Relaxed crystal structures

MnSn2O6 (P42/mnm), relaxed in r2SCAN+U:
{"group": "P4_2/mnm", "cell": {"a": 4.641, "c": 9.306}, "sites": [["Mn", "2a", 0, 0, 0], ["Sn", "4e", 0, 0, 0.3339], ["O", "4f", 0.2928, 0.2928, 0], ["O", "8j", 0.3123, 0.3123, 0.3425]]}

MnSn2O6 (P42/mnm), relaxed in HSE06:
{"group": "P4_2/mnm", "cell": {"a": 4.631, "c": 9.257}, "sites": [["Mn", "2a", 0, 0, 0], ["Sn", "4e", 0, 0, 0.3339], ["O", "4f", 0.2922, 0.2922, 0], ["O", "8j", 0.3129, 0.3129, 0.3431]]}

Li7Cu5Mn12O32 (R3), relaxed in r2SCAN+U:
{"group": "R3", "cell": {"a": 11.517, "c": 14.214}, "sites": [["Li", "3a", 0, 0, 0], ["Li", "9b", 0.0017, 0.5036, 0.6282], ["Li", "9b", 0.0822, 0.6702, 0.1662], ["Cu", "3a", 0, 0, 0.3848], ["Cu", "3a", 0, 0, 0.6188], ["Cu", "9b", 0.1641, 0.8185, 0.7032], ["Mn", "9b", 0.0002, 0.4996, 0.0005], ["Mn", "9b", 0.0822, 0.4149, 0.1676], ["Mn", "9b", 0.0819, 0.1682, 0.1721], ["Mn", "9b", 0.1649, 0.0843, 0.8341], ["O", "3a", 0, 0, 0.2424], ["O", "3a", 0, 0, 0.7608], ["O", "9b", 0.0119, 0.4935, 0.7654], ["O", "9b", 0.0146, 0.2593, 0.2491], ["O", "9b", 0.0215, 0.7712, 0.2545], ["O", "9b", 0.0767, 0.9228, 0.9024], ["O", "9b", 0.0799, 0.1845, 0.4192], ["O", "9b", 0.0921, 0.4097, 0.4219], ["O", "9b", 0.0996, 0.6839, 0.4134], ["O", "9b", 0.1561, 0.0828, 0.1025], ["O", "9b", 0.1649, 0.3404, 0.5706], ["O", "9b", 0.1842, 0.0801, 0.5831]]}

MnZrO3 (R3c), relaxed in r2SCAN+U:
{"group": "R3c", "cell": {"a": 5.41, "c": 14.456}, "sites": [["Mn", "6a", 0, 0, 0], ["Zr", "6a", 0, 0, 0.2165], ["O", "18b", 0.044, 0.3547, 0.2825]]}

MnZrO3 (R-3), relaxed in r2SCAN+U:
{"group": "R-3", "cell": {"a": 5.44, "c": 14.436}, "sites": [["Mn", "6c", 0, 0, 0.36], ["Zr", "6c", 0, 0, 0.1449], ["O", "18f", 0.3064, 0.0142, 0.2466]]}

CaMnSiO4 (Pnma), relaxed in r2SCAN+U:
{"group": "Pnma", "cell": {"a": 11.163, "b": 6.514, "c": 4.927}, "sites": [["Ca", "4c", 0.2222, 0.25, 0.4815], ["Mn", "4a", 0, 0, 0], ["Si", "4c", 0.4125, 0.25, 0.9173], ["O", "4c", 0.0466, 0.25, 0.7274], ["O", "4c", 0.4159, 0.25, 0.2467], ["O", "8d", 0.1538, 0.5492, 0.2836]]}

MnSn2O6 (Pbcn), relaxed in r2SCAN+U:
{"group": "Pbcn", "cell": {"a": 13.788, "b": 5.608, "c": 5.08}, "sites": [["Mn", "4c", 0, 0.1435, 0.25], ["Sn", "8d", 0.1613, 0.3295, 0.7308], ["O", "8d", 0.0831, 0.3751, 0.394], ["O", "8d", 0.0724, 0.1003, 0.9298], ["O", "8d", 0.2579, 0.1029, 0.5584]]}

Li7Cu5Mn12O32 (P1), relaxed in r2SCAN+U:
{"group": "P1", "cell": {"a": 8.096, "b": 8.183, "c": 8.342, "alpha": 90.02, "beta": 90.37, "gamma": 90.28}, "sites": [["Li", "1a", 0, 0, 0], ["Li", "1a", 0.0116, 0.4996, 0.4996], ["Li", "1a", 0.2494, 0.7382, 0.7462], ["Li", "1a", 0.2613, 0.2448, 0.2492], ["Li", "1a", 0.4986, 0.4893, 0.0038], ["Li", "1a", 0.7484, 0.7502, 0.2493], ["Li", "1a", 0.7627, 0.2391, 0.75], ["Cu", "1a", 0.1283, 0.366, 0.8762], ["Cu", "1a", 0.3818, 0.6208, 0.3778], ["Cu", "1a", 0.5145, 0.9844, 0.5009], ["Cu", "1a", 0.6284, 0.1251, 0.1205], ["Cu", "1a", 0.8859, 0.8646, 0.6247], ["Mn", "1a", 0.1291, 0.6229, 0.1298], ["Mn", "1a", 0.1305, 0.8779, 0.3662], ["Mn", "1a", 0.1322, 0.1195, 0.6163], ["Mn", "1a", 0.3764, 0.8752, 0.1187], ["Mn", "1a", 0.3797, 0.1149, 0.8655], ["Mn", "1a", 0.3825, 0.3629, 0.6204], ["Mn", "1a", 0.6277, 0.8664, 0.8758], ["Mn", "1a", 0.6322, 0.6126, 0.6312], ["Mn", "1a", 0.6338, 0.3664, 0.3827], ["Mn", "1a", 0.8771, 0.6189, 0.8852], ["Mn", "1a", 0.8816, 0.3741, 0.1351], ["Mn", "1a", 0.8835, 0.1217, 0.3737], ["O", "1a", 0.1103, 0.6126, 0.9015], ["O", "1a", 0.113, 0.3974, 0.144], ["O", "1a", 0.1212, 0.1101, 0.3844], ["O", "1a", 0.1279, 0.8844, 0.5939], ["O", "1a", 0.1396, 0.648, 0.3579], ["O", "1a", 0.1406, 0.861, 0.1342], ["O", "1a", 0.1424, 0.1225, 0.8434], ["O", "1a", 0.1544, 0.3475, 0.6083], ["O", "1a", 0.3615, 0.642, 0.1324], ["O", "1a", 0.3652, 0.8906, 0.3431], ["O", "1a", 0.3699, 0.1257, 0.6342], ["O", "1a", 0.3731, 0.3463, 0.8507], ["O", "1a", 0.383, 0.1082, 0.0911], ["O", "1a", 0.3881, 0.8791, 0.8827], ["O", "1a", 0.3964, 0.5936, 0.6203], ["O", "1a", 0.4067, 0.3532, 0.3971], ["O", "1a", 0.6083, 0.8806, 0.1031], ["O", "1a", 0.6114, 0.0923, 0.857], ["O", "1a", 0.6229, 0.3784, 0.6153], ["O", "1a", 0.6256, 0.6024, 0.4026], ["O", "1a", 0.6391, 0.6272, 0.8646], ["O", "1a", 0.6388, 0.8445, 0.6447], ["O", "1a", 0.6438, 0.365, 0.1545], ["O", "1a", 0.6557, 0.1365, 0.3877], ["O", "1a", 0.8564, 0.8473, 0.8903], ["O", "1a", 0.8682, 0.6205, 0.6576], ["O", "1a", 0.8709, 0.3604, 0.3659], ["O", "1a", 0.8749, 0.1449, 0.1457], ["O", "1a", 0.8852, 0.3837, 0.9071], ["O", "1a", 0.8896, 0.6088, 0.1175], ["O", "1a", 0.8981, 0.8956, 0.3588], ["O", "1a", 0.9017, 0.1113, 0.6019]]}
